Relaxed surfaces of KNaY2Zr2O8 (P-421m)

Miller indices refer to the conventional cell with roughly a = 5.7 Å, c = 25.3 Å. A slab's termination, or an adsorbate's site, needn't be the most stable one. Unless it was free, the lattice is the bulk crystal's, which may come from another functional.

A (001) slab (4 K, 4 Na, 32 O, 8 Y and 8 Zr atoms), relaxed in r2SCAN:
56
Lattice="5.6879 0 0 0 5.6879 0 0 0 38.8516" pbc="T T F"
K 4.206 1.362 7.783
K 1.482 4.326 7.783
O 1.247 1.597 8.152
O 4.441 4.091 8.152
Zr 1.367 1.477 10.049
Zr 4.321 4.211 10.049
O 2.844 0 10.123
O 0 0 10.611
O 2.844 2.844 10.611
O 0 2.844 10.859
Y 4.072 1.228 11.932
Y 1.615 4.459 11.932
O 1.838 1.006 12.466
O 3.85 4.682 12.466
O 4.682 1.838 13.901
O 1.006 3.85 13.901
Y 1.232 1.612 14.433
Y 4.456 4.076 14.433
O 2.844 0 15.473
O 0 0 15.739
O 2.844 2.844 15.739
Zr 4.213 1.369 16.302
O 0 2.844 16.26
Zr 1.475 4.319 16.302
O 3.965 1.121 18.183
O 1.722 4.566 18.183
Na 1.665 1.179 18.571
Na 4.023 4.509 18.571
Na 4.509 1.665 20.28
Na 1.179 4.023 20.28
O 1.121 1.722 20.669
O 4.566 3.965 20.669
Zr 1.369 1.475 22.55
Zr 4.319 4.213 22.55
O 2.844 0 22.592
O 0 0 23.113
O 2.844 2.844 23.113
O 0 2.844 23.378
Y 4.076 1.232 24.419
Y 1.612 4.456 24.419
O 1.838 1.006 24.95
O 3.85 4.682 24.95
O 4.682 1.838 26.386
O 1.006 3.85 26.386
Y 1.228 1.615 26.92
Y 4.459 4.072 26.92
O 2.844 0 27.993
O 0 0 28.24
O 2.844 2.844 28.24
O 0 2.844 28.729
Zr 4.211 1.367 28.802
Zr 1.477 4.321 28.802
O 4.091 1.247 30.699
O 1.597 4.441 30.699
K 1.362 1.482 31.069
K 4.326 4.206 31.069

A (112) slab (12 K, 12 Na, 96 O, 24 Y and 24 Zr atoms), relaxed in r2SCAN with the first 62 atoms held:
168
Lattice="8.0438 0 0 0 26.8272 0 0 0 26.9349" pbc="T T F"
O 2.011 8.267 11.381
O 6.033 21.999 11.481
O 0 2.311 11.617
O 4.022 2.311 11.617
O 0 16.009 11.706
O 4.022 16.009 11.706
Y 6.033 3.637 11.751
Y 2.011 17.349 11.839
O 2.011 5.61 12.039
K 0.141 10.507 12.085
K 3.881 10.507 12.085
O 6.033 19.322 12.13
Na 0.343 24.203 12.174
Na 3.679 24.203 12.174
Y 2.011 3.475 12.265
Y 6.033 17.185 12.364
O 4.448 26.203 12.802
O 7.618 26.203 12.802
O 0.256 13.058 12.887
O 3.766 13.058 12.887
O 6.033 5.258 13.158
O 0 7.2 13.154
O 4.022 7.2 13.154
Zr 6.033 7.76 13.244
O 0 20.899 13.243
O 4.022 20.899 13.243
O 2.011 18.969 13.254
Zr 2.011 21.459 13.34
O 2.011 1.21 13.379
Zr 4.098 1.171 13.366
Zr 7.968 1.171 13.366
Zr 2.011 7.711 13.399
Zr 0.081 14.871 13.457
Zr 3.941 14.871 13.457
O 6.033 14.942 13.479
Zr 6.033 21.413 13.484
O 6.033 1.962 13.615
O 6.033 9.625 13.648
O 2.011 23.358 13.57
O 2.011 15.646 13.7
O 0.589 3.461 14.086
O 3.433 3.461 14.086
O 2.011 9.472 14.136
O 4.608 17.172 14.18
O 7.457 17.172 14.18
Na 6.033 25.333 14.278
O 6.033 23.103 14.382
K 6.033 12.142 14.559
Y 4.297 5.339 14.677
Y 7.769 5.339 14.677
K 2.011 12.057 14.828
Y 0.269 19.05 14.77
Y 3.753 19.05 14.77
Na 2.011 25.128 14.932
O 2.011 6.358 14.997
O 6.033 20.041 15.082
O 6.033 7.061 15.218
O 2.011 20.794 15.318
O 0 1.105 15.454
O 4.022 1.105 15.454
O 0 14.803 15.543
O 4.022 14.803 15.543
O 0.065 3.622 7.888
O 3.957 3.622 7.888
O 4.081 17.404 7.959
O 7.985 17.404 7.959
O 6.033 6.723 8.058
K 4.094 11.836 8.093
K 7.972 11.836 8.093
O 2.011 20.529 8.243
Y 2.011 4.563 8.281
Y 6.033 18.317 8.347
Y 6.033 4.638 8.498
O 6.033 10.262 8.49
Y 2.011 18.422 8.605
Na 0.05 25.131 8.561
Na 3.972 25.131 8.561
Zr 6.033 8.423 9.091
O 4.243 14.186 9.223
O 7.823 14.186 9.223
O 6.033 24.423 9.234
O 0.18 0.404 9.254
O 3.842 0.404 9.254
O 2.011 6.455 9.279
O 2.011 24.201 9.336
O 6.033 20.198 9.361
Zr 2.011 22.194 9.369
Zr 0.031 2.285 9.506
Zr 3.991 2.285 9.506
O 0.038 8.383 9.485
O 3.984 8.383 9.485
Zr 2.011 8.826 9.465
O 2.011 10.761 9.458
O 6.033 2.44 9.61
Zr 4.057 16.04 9.557
Zr 8.009 16.04 9.557
O 4.057 22.11 9.599
O 8.009 22.11 9.599
Zr 6.033 22.525 9.556
O 2.011 16.186 9.678
O 2.011 3.045 9.852
O 6.033 16.805 9.93
O 4.621 4.687 10.313
O 7.444 4.687 10.313
Na 2.011 26.472 10.275
O 0.599 18.411 10.416
O 3.423 18.411 10.416
Na 6.033 26.546 10.516
K 2.011 13.37 10.621
Y 0.234 6.554 10.872
Y 3.788 6.554 10.872
K 6.033 13.448 10.982
Y 4.272 20.263 10.977
Y 7.794 20.263 10.977
O 6.033 7.622 11.136
O 2.011 21.278 11.237
Y 2.011 2.519 15.556
Y 6.033 16.241 15.678
O 6.033 4.429 15.877
K 4.146 9.284 15.942
K 7.92 9.284 15.942
O 2.011 18.155 15.97
Y 6.033 2.353 16.111
Y 2.011 16.076 16.243
Na 4.077 22.853 16.183
Na 7.988 22.853 16.183
O 0.204 25.154 16.758
O 3.818 25.154 16.758
O 2.011 4.119 16.885
O 4.037 6.099 16.938
O 8.029 6.099 16.938
O 4.147 12.026 16.946
O 7.919 12.026 16.946
O 6.033 17.873 16.961
O 0.018 19.841 17.022
O 4.004 19.841 17.022
Zr 2.011 6.614 17.151
Zr 6.033 20.337 17.216
Zr 0.04 0.228 17.258
Zr 3.982 0.228 17.258
Zr 6.033 6.668 17.291
O 2.011 8.497 17.351
Zr 4.063 13.935 17.359
Zr 8.003 13.935 17.359
Zr 2.011 20.422 17.367
O 6.033 22.233 17.35
O 6.033 0.056 17.543
Na 6.033 24.504 17.475
O 4.38 2.369 17.684
O 7.686 2.369 17.684
O 2.011 13.864 17.655
O 2.011 0.448 17.775
O 6.033 8.485 17.818
O 0.331 16.123 17.759
O 3.691 16.123 17.759
O 2.011 22.26 17.788
O 6.033 14.201 17.857
Na 2.011 24.427 17.989
K 2.011 10.966 18.159
Y 0.135 4.342 18.313
Y 3.887 4.342 18.313
K 6.033 10.954 18.431
Y 4.152 18.093 18.406
Y 7.914 18.093 18.406
O 6.033 5.146 18.716
O 2.011 18.899 18.808
O 2.011 5.508 18.971
O 6.033 19.251 19.049

A (101) slab (8 K, 8 Na, 64 O, 16 Y and 16 Zr atoms), relaxed in r2SCAN with the first 42 atoms held:
112
Lattice="5.6879 0 0 0 26.2174 0 0 0 26.7673" pbc="T T F"
Zr 4.212 2.112 11.337
Zr 1.479 15.538 11.294
O 2.844 21.894 11.309
O 4.682 4.557 11.399
Y 1.232 3.989 11.505
O 3.849 19.373 11.779
Y 4.46 17.318 11.948
Y 1.612 19.843 12.115
O 1.007 17.79 12.278
Y 4.072 6.347 12.423
O 1.837 5.779 12.522
Zr 1.365 8.236 12.585
O 0 2.365 12.795
O 0 15.29 12.755
Zr 4.319 21.614 12.758
O 2.844 2.625 12.853
O 1.241 10.119 12.877
O 2.844 15.764 12.86
K 4.166 10.421 13.232
Na 4.023 25.562 13.332
O 4.567 23.397 13.408
Na 1.18 23.788 13.435
O 1.723 25.953 13.359
K 1.322 12.711 13.536
O 0 7.368 13.907
O 4.085 13.014 13.891
O 0 20.507 13.914
Zr 1.476 1.518 14.009
O 2.844 7.843 14.013
O 2.844 20.768 13.972
Zr 4.209 14.896 14.183
O 4.681 17.353 14.245
Y 1.228 16.785 14.344
O 3.851 5.342 14.489
Y 4.456 3.289 14.652
Y 1.616 5.814 14.82
O 1.005 3.76 14.989
Y 4.076 19.144 15.263
O 1.838 18.575 15.368
Zr 1.368 21.021 15.43
O 0 1.238 15.458
Zr 4.323 7.594 15.473
Na 4.058 2.187 6.622
O 1.947 2.139 7.07
O 3.986 15.619 7.412
O 5.101 3.816 7.713
K 1.552 14.687 7.926
Y 1.052 20.025 7.995
O 4.779 18.821 8.309
Zr 1.168 3.122 8.441
O 2.54 21.649 8.425
O 5.545 21.585 8.634
O 2.172 8.857 8.709
O 4.669 6.982 8.797
Zr 4.303 16.879 8.752
Y 4.016 4.807 9.21
O 1.721 5.122 9.181
Y 1.072 7.176 9.403
Zr 3.886 8.741 9.703
Y 3.943 20.49 9.723
O 1.788 19.572 9.845
Zr 1.3 22.399 9.905
O 2.844 2.995 9.992
O 0.034 16.223 9.983
O 0.172 2.392 10.057
O 0.988 24.252 10.125
O 4.326 10.551 10.166
K 1.329 11.052 10.169
O 2.992 16.546 10.216
Na 4.43 24.494 10.335
O 1.64 13.72 10.666
K 4.339 13.3 10.825
Na 1.568 -0.001 10.985
O 2.758 7.786 11.095
O 5.555 7.893 11.15
O 3.933 0.237 11.217
O 0.052 21.418 11.281
O 2.896 1.714 15.487
O 2.711 15.239 15.618
O 1.089 22.896 15.551
O 5.602 15.346 15.672
Na 4.412 23.133 15.782
K 1.495 9.832 15.942
O 4.484 9.412 16.102
Na 1.586 24.856 16.433
O 0.148 6.587 16.551
K 4.173 12.081 16.598
O 1.482 12.581 16.601
O 3.832 25.098 16.642
O 3.016 20.74 16.71
O 2.878 6.909 16.784
O 0 20.137 16.775
Zr 4.144 0.734 16.862
O 4.632 3.561 16.922
Y 1.099 2.643 17.044
Zr 1.042 14.391 17.064
Y 3.916 15.957 17.364
O 4.565 18.01 17.587
Y 1.172 18.325 17.557
Zr 1.46 6.253 18.016
O 1.825 16.15 17.971
O 2.701 1.547 18.133
O 5.016 14.275 18.058
O 5.384 1.483 18.342
Zr 4.012 20.011 18.326
O 1.935 4.312 18.458
Y 3.896 3.107 18.772
K 4.396 8.446 18.841
O 2.257 19.317 19.054
O 1.142 7.513 19.356
O 4.791 20.994 19.698
Na 1.214 20.946 20.146

A (112) slab (12 K, 12 Na, 96 O, 24 Y and 24 Zr atoms), relaxed in r2SCAN with the first 61 atoms held:
168
Lattice="8.0438 0 0 0 26.8272 0 0 0 27.4569" pbc="T T F"
Na 2.011 25.128 11.617
O 2.011 6.358 11.682
O 6.033 20.041 11.767
O 6.033 7.061 11.903
O 2.011 20.794 12.003
O 0 1.105 12.139
O 4.022 1.105 12.139
O 0 14.803 12.228
O 4.022 14.803 12.228
Y 2.011 2.431 12.273
Y 6.033 16.144 12.361
O 6.033 4.404 12.561
K 4.163 9.301 12.607
K 7.903 9.301 12.607
O 2.011 18.116 12.652
Na 4.365 22.997 12.696
Na 7.701 22.997 12.696
Y 6.033 2.269 12.787
Y 2.011 15.979 12.886
O 0.426 24.998 13.324
O 3.596 24.998 13.324
O 4.277 11.852 13.409
O 7.788 11.852 13.409
O 2.011 4.052 13.68
O 0 5.994 13.676
O 4.022 5.994 13.676
Zr 2.011 6.554 13.766
O 6.033 17.763 13.776
O 0 19.693 13.765
O 4.022 19.693 13.765
O 6.033 0.004 13.901
Zr 6.033 6.505 13.921
Zr 6.033 20.253 13.862
Zr 0.076 26.792 13.888
Zr 3.946 26.792 13.888
O 2.011 13.736 14.001
Zr 4.103 13.665 13.979
Zr 7.963 13.665 13.979
Zr 2.011 20.207 14.006
O 2.011 0.756 14.137
O 6.033 22.152 14.092
O 2.011 8.419 14.17
O 6.033 14.44 14.222
O 4.611 2.255 14.608
O 7.455 2.255 14.608
O 6.033 8.266 14.658
O 0.586 15.966 14.702
O 3.435 15.966 14.702
Na 2.011 24.127 14.8
O 2.011 21.897 14.904
K 2.011 10.936 15.081
Y 0.275 4.134 15.199
Y 3.747 4.134 15.199
Y 4.291 17.845 15.292
Y 7.775 17.845 15.292
K 6.033 10.851 15.35
O 6.033 5.152 15.519
Na 6.033 23.922 15.454
O 2.011 18.835 15.604
O 2.011 5.855 15.74
O 6.033 19.588 15.84
Na 6.033 26.527 8.005
O 4.134 2.399 8.363
O 7.932 2.399 8.363
O 2.011 5.519 8.547
O 0.061 16.221 8.482
O 3.961 16.221 8.482
K 0.078 10.653 8.643
K 3.944 10.653 8.643
Y 6.033 3.421 8.816
Y 2.011 17.129 8.888
O 6.033 19.364 8.85
Y 2.011 3.465 9.002
O 2.011 9.029 9.009
Y 6.033 17.236 9.141
Na 4.088 23.946 9.477
Na 7.978 23.946 9.477
O 4.472 26.166 9.53
O 7.594 26.166 9.53
Zr 2.011 7.209 9.624
O 0.221 12.99 9.74
O 3.801 12.99 9.74
O 6.033 5.276 9.802
O 6.033 9.542 9.95
O 2.011 19.02 9.903
Zr 4.049 1.151 10.04
Zr 8.017 1.151 10.04
O 4.052 7.159 10.031
O 8.014 7.159 10.031
Zr 6.033 7.613 9.994
Zr 6.033 21.021 9.997
O 2.011 1.202 10.083
Zr 0.035 14.843 10.083
Zr 3.987 14.843 10.083
O 0.042 20.975 10.072
O 3.98 20.975 10.072
Zr 2.011 21.372 10.134
O 2.011 23.323 10.081
O 6.033 14.998 10.189
O 6.033 23.071 10.294
O 6.033 1.902 10.372
O 2.011 15.606 10.45
O 0.595 3.462 10.779
O 3.427 3.462 10.779
O 4.614 17.211 10.937
O 7.452 17.211 10.937
K 6.033 12.183 11.183
Na 6.033 25.453 11.152
Y 4.247 5.352 11.431
Y 7.818 5.352 11.431
K 2.011 12.282 11.546
Y 0.257 19.051 11.506
Y 3.765 19.051 11.506
O 4.035 26.566 15.908
O 8.03 26.566 15.908
O 0.059 13.323 16.023
O 3.963 13.323 16.023
Y 6.033 1.245 16.209
Y 2.011 14.975 16.211
O 2.011 3.23 16.367
O 6.033 16.871 16.424
K 0.123 8.083 16.514
K 3.899 8.083 16.514
Y 2.011 1.119 16.635
Y 6.033 14.805 16.744
Na 0.402 21.893 16.893
Na 3.62 21.893 16.893
O 4.413 23.953 17.247
O 7.652 23.953 17.247
O 6.033 2.96 17.377
O 0.017 4.904 17.45
O 4.005 4.904 17.45
O 0.102 10.698 17.534
O 3.92 10.698 17.534
O 2.011 16.602 17.459
O 4.044 18.53 17.543
O 8.021 18.53 17.543
Zr 6.033 5.404 17.678
Zr 4.065 25.768 17.737
Zr 8 25.768 17.737
Zr 2.011 5.45 17.816
Zr 2.011 19.038 17.762
O 6.033 7.286 17.882
Zr 0.049 12.612 17.897
Zr 3.973 12.612 17.897
Zr 6.033 19.147 17.901
O 2.011 25.82 17.915
O 0.288 1.215 18.049
O 3.734 1.215 18.049
O 2.011 20.882 17.985
O 4.29 14.835 18.138
O 7.776 14.835 18.138
O 6.033 26.311 18.087
O 6.033 12.607 18.212
O 2.011 7.258 18.364
O 2.011 12.835 18.47
O 6.033 20.887 18.544
Na 6.033 23.021 18.533
Y 4.162 3.134 18.808
Y 7.904 3.134 18.808
K 6.033 9.694 18.785
Y 0.137 16.796 18.909
Y 3.885 16.796 18.909
K 2.011 9.708 19.039
O 2.011 3.918 19.224
O 6.033 17.54 19.289
O 6.033 4.302 19.487
O 2.011 17.897 19.589

A (110) slab (12 K, 12 Na, 96 O, 24 Y and 24 Zr atoms), relaxed in r2SCAN with the first 56 atoms held:
168
Lattice="8.0438 0 0 0 25.5929 0 0 0 26.2038" pbc="T T F"
O 4.448 1.242 11.802
O 7.618 1.242 11.802
Zr 4.098 3.123 11.802
Zr 7.968 3.123 11.802
O 2.011 3.165 11.802
O 6.033 3.953 11.802
O 0.589 5.524 11.802
O 3.433 5.524 11.802
Y 4.297 7.493 11.802
Y 7.769 7.493 11.802
O 2.011 8.561 11.802
O 6.033 9.298 11.802
K 4.163 11.646 11.802
K 7.903 11.646 11.802
O 4.277 14.32 11.802
O 7.788 14.32 11.802
Zr 4.103 16.221 11.802
Zr 7.963 16.221 11.802
O 2.011 16.295 11.802
O 6.033 17.032 11.802
O 0.586 18.633 11.802
O 3.435 18.633 11.802
Y 4.291 20.601 11.802
Y 7.775 20.601 11.802
O 2.011 21.64 11.802
O 6.033 22.428 11.802
Na 0.343 24.738 11.802
Na 3.679 24.738 11.802
O 6.033 6.96 13.226
O 6.033 20.069 13.224
O 2.011 24.351 13.387
Na 6.033 0.854 13.47
Y 2.011 4.992 13.544
Y 2.011 18.1 13.538
O 2.011 11.273 13.557
Zr 2.011 9.372 13.732
K 2.011 13.947 13.672
Zr 2.011 22.47 13.737
O 0 3.686 13.813
O 4.022 3.686 13.813
O 0 8.812 13.813
O 4.022 8.812 13.813
O 0 16.781 13.813
O 4.022 16.781 13.813
O 0 21.907 13.813
O 4.022 21.907 13.813
Zr 6.033 9.372 13.894
Zr 6.033 22.47 13.889
K 6.033 13.947 13.954
Y 6.033 4.992 14.082
O 6.033 11.273 14.068
Y 6.033 18.1 14.088
Na 2.011 0.854 14.156
O 6.033 24.351 14.239
O 2.011 6.96 14.399
O 2.011 20.069 14.402
O 6.033 3.341 7.702
O 2.011 3.82 7.743
O 2.011 9.005 7.707
O 6.033 16.475 7.687
O 2.011 16.908 7.725
O 2.011 22.092 7.745
O 6.033 8.503 7.839
K 0.152 11.826 7.846
K 3.87 11.826 7.846
Zr 0.047 16.282 7.811
Zr 3.975 16.282 7.811
Zr 0.043 3.2 7.859
Zr 3.979 3.2 7.859
O 0.174 14.399 7.865
O 3.848 14.399 7.865
O 6.033 21.536 7.874
Y 0.135 7.557 8.018
Y 3.887 7.557 8.018
Y 0.127 20.653 8.024
Y 3.895 20.653 8.024
O 0.244 1.34 8.103
O 3.778 1.34 8.103
O 4.35 5.553 8.107
O 7.716 5.553 8.107
O 4.323 18.643 8.148
O 7.743 18.643 8.148
Na 0.082 24.778 8.297
Na 3.94 24.778 8.297
O 2.011 7.02 9.288
O 2.011 20.121 9.32
O 6.033 24.387 9.259
O 6.033 11.328 9.403
Y 6.033 5.025 9.508
Y 6.033 18.112 9.498
Na 2.011 1.164 9.631
K 6.033 14.057 9.597
Zr 6.033 9.43 9.692
Zr 6.033 22.526 9.708
O 0.009 3.617 9.815
O 4.012 3.617 9.815
O 4.032 8.883 9.84
O 8.034 8.883 9.84
Zr 2.011 9.372 9.814
O 2.011 11.293 9.85
O 0.009 16.621 9.787
O 4.013 16.621 9.787
O 4.032 21.99 9.842
O 8.034 21.99 9.842
Zr 2.011 22.436 9.824
Na 6.033 0.998 9.883
K 2.011 14.087 9.891
Y 2.011 5.01 10.002
Y 2.011 18.093 9.986
O 2.011 24.385 9.958
O 6.033 7.015 10.35
O 6.033 20.106 10.366
O 2.011 3.957 15.784
O 4.619 5.536 15.769
O 7.447 5.536 15.769
Y 0.268 7.518 15.837
Y 3.754 7.518 15.837
O 6.033 8.545 15.816
O 2.011 9.317 15.804
O 6.033 16.306 15.843
O 2.011 17.033 15.782
O 4.604 18.646 15.78
O 7.462 18.646 15.78
Y 0.263 20.624 15.819
Y 3.759 20.624 15.819
O 6.033 21.574 15.797
O 2.011 22.445 15.783
O 6.033 3.13 15.866
Zr 0.04 3.168 15.878
Zr 3.982 3.168 15.878
Zr 0.034 16.244 15.887
Zr 3.988 16.244 15.887
O 0.305 1.25 15.965
O 3.717 1.25 15.965
K 0.05 11.533 15.957
K 3.972 11.533 15.957
O 0.198 14.33 15.994
O 3.824 14.33 15.994
Na 4.096 24.465 16.176
Na 7.969 24.465 16.176
Na 6.033 0.795 16.929
O 2.011 6.934 17.254
O 2.011 20.064 17.259
Na 2.011 0.928 17.491
Y 6.033 5.134 17.526
Y 6.033 18.25 17.51
O 6.033 24.14 17.511
K 6.033 13.678 17.636
O 0.066 8.9 17.686
O 3.956 8.9 17.686
Y 2.011 18.028 17.74
O 0.056 22.033 17.651
O 3.966 22.033 17.651
Zr 6.033 22.197 17.732
O 0.074 3.893 17.836
O 3.947 3.893 17.836
Y 2.011 4.919 17.777
Zr 6.033 9.09 17.787
Zr 2.011 9.465 17.811
O 6.033 11.027 17.754
Zr 2.011 22.552 17.791
O 2.011 11.334 17.95
K 2.011 13.871 17.906
O 0.082 16.971 17.855
O 3.94 16.971 17.855
O 2.011 24.412 17.883
O 6.033 7.018 18.345
O 6.033 20.14 18.328

A (111) slab (12 K, 12 Na, 96 O, 24 Y and 24 Zr atoms), relaxed in r2SCAN with the first 68 atoms held:
168
Lattice="8.0438 0 0 4.0219 25.907 0 0 0 28.5034" pbc="T T F"
O 4.022 2.393 11.854
O 8.044 2.393 11.854
O 6.033 15.889 11.939
O 3.435 17.47 12.188
O 8.63 17.47 12.188
Y 6.033 3.641 12.323
Y 4.291 19.415 12.493
Y 7.775 19.415 12.493
O 4.022 7.456 12.65
O 8.044 7.456 12.65
Zr 2.011 8.023 12.657
O 10.055 20.441 12.655
Zr 6.033 7.997 12.817
O 2.011 9.928 12.779
O 6.033 21.22 12.777
O 2.011 5.536 12.942
Na 3.679 23.502 13.136
Na 8.387 23.502 13.136
O 6.033 9.848 13.284
K 2.011 12.551 13.307
O 4.448 25.573 13.461
O 7.618 25.573 13.461
K 6.033 12.507 13.587
Zr 3.946 1.524 13.753
Zr 8.12 1.524 13.753
O 6.033 1.565 13.76
Y 10.055 16.674 13.82
O 6.033 18.668 13.816
O 2.011 2.344 13.882
O 4.022 15.329 13.887
O 8.044 15.329 13.887
O 4.611 3.896 14.126
O 7.455 3.896 14.126
Y 3.747 5.841 14.432
Y 8.319 5.841 14.432
Y 6.033 16.589 14.363
O 6.033 6.896 14.597
O 10.055 22.873 14.642
O 2.011 7.624 14.712
O 4.022 20.392 14.683
O 8.044 20.392 14.683
Zr 10.055 20.96 14.695
Zr 6.033 20.937 14.845
O 10.055 18.485 14.979
Na 6.033 24.931 15.049
K 3.881 9.944 15.076
K 8.185 9.944 15.076
O 3.766 12.585 15.491
O 8.299 12.585 15.491
O 6.033 22.741 15.483
Na 10.055 24.825 15.726
O 4.022 1.768 15.827
O 8.044 1.768 15.827
Y 6.033 3.1 15.764
O 2.011 5.094 15.756
Zr 3.941 14.463 15.787
O 6.033 14.536 15.798
Zr 8.125 14.463 15.787
O 10.055 15.265 15.913
O 4.608 16.846 16.161
O 7.457 16.846 16.161
Y 2.011 3.016 16.296
Y 3.753 18.791 16.467
Y 8.313 18.791 16.467
O 4.022 6.832 16.623
O 8.044 6.832 16.623
Zr 6.033 7.398 16.63
O 6.033 19.817 16.628
O 4.124 3.144 7.921
O 7.942 3.144 7.921
O 2.011 6.356 7.912
Na 6.033 0.457 7.972
Y 6.033 4.201 8.191
Y 2.011 4.381 8.443
O 4.087 8.138 8.818
O 7.978 8.138 8.818
Zr 2.011 8.347 8.767
Zr 6.033 8.722 8.8
O 6.033 10.59 8.946
O 6.033 6.135 8.958
O 2.011 10.249 9.108
K 6.033 13.086 9.395
O 4.466 0.289 9.525
O 7.6 0.289 9.525
K 2.011 12.852 9.655
Zr 4.034 2.168 9.754
Zr 8.031 2.168 9.754
Na 3.952 24.001 9.808
Na 8.114 24.001 9.808
O 2.011 2.171 9.862
O 4.104 16.148 9.9
O 7.962 16.148 9.9
O 10.055 19.34 9.873
O 6.033 2.933 9.98
O 3.437 4.513 10.21
O 8.629 4.513 10.21
Y 6.033 17.158 10.183
Y 4.287 6.495 10.446
Y 7.779 6.495 10.446
Y 10.055 17.294 10.436
O 6.033 23.472 10.52
O 2.011 7.502 10.624
O 6.033 8.268 10.757
O 4.071 21.109 10.802
O 7.994 21.109 10.802
Zr 10.055 21.168 10.774
O 10.055 23.222 10.762
O 6.033 19.149 10.94
Zr 6.033 21.556 10.852
K 4.077 10.477 10.974
K 7.989 10.477 10.974
Na 10.055 25.76 11.213
O 4.222 13.249 11.346
O 7.844 13.249 11.346
O 10.055 15.186 11.743
Na 6.033 25.527 11.688
Y 2.011 3.718 11.847
O 6.033 5.722 11.762
Zr 4.06 15.115 11.768
Zr 8.006 15.115 11.768
O 10.055 20.577 16.673
O 6.033 4.927 16.841
Zr 2.011 7.386 16.844
O 6.033 9.29 16.872
O 2.011 9.215 17.397
K 6.033 12.127 17.403
Na 4.374 23.007 17.488
Na 7.691 23.007 17.488
O 8.459 25.155 17.462
O 11.651 25.155 17.462
Zr 4.069 1.101 17.724
Zr 7.996 1.101 17.724
K 2.011 12.031 17.665
O 10.055 18.044 17.739
O 2.011 1.078 17.753
O 4.003 14.488 17.824
O 8.063 14.488 17.824
O 6.033 1.727 17.92
O 3.627 3.341 17.87
O 8.439 3.341 17.87
Y 6.033 16.043 17.92
Y 4.182 5.303 18.222
Y 7.883 5.303 18.222
Y 10.055 15.998 18.367
O 2.011 6.201 18.516
O 3.999 19.838 18.564
O 8.067 19.838 18.564
O 6.033 6.694 18.688
Zr 6.033 20.354 18.735
O 6.033 22.221 18.682
O 6.033 17.913 18.788
Zr 10.055 20.46 18.817
Na 10.055 24.408 18.892
K 4.173 9.551 19.032
K 7.893 9.551 19.032
O 10.055 22.31 19.099
O 4.178 12.056 19.406
O 7.887 12.056 19.406
O 3.755 16.278 19.721
O 8.31 16.278 19.721
Zr 4.058 13.924 19.752
Zr 8.008 13.924 19.752
O 6.033 14.484 19.909
O 10.055 14.081 19.95
Y 4.153 18.302 20.182
Y 7.913 18.302 20.182
O 10.055 19.148 20.451
O 6.033 19.521 20.693
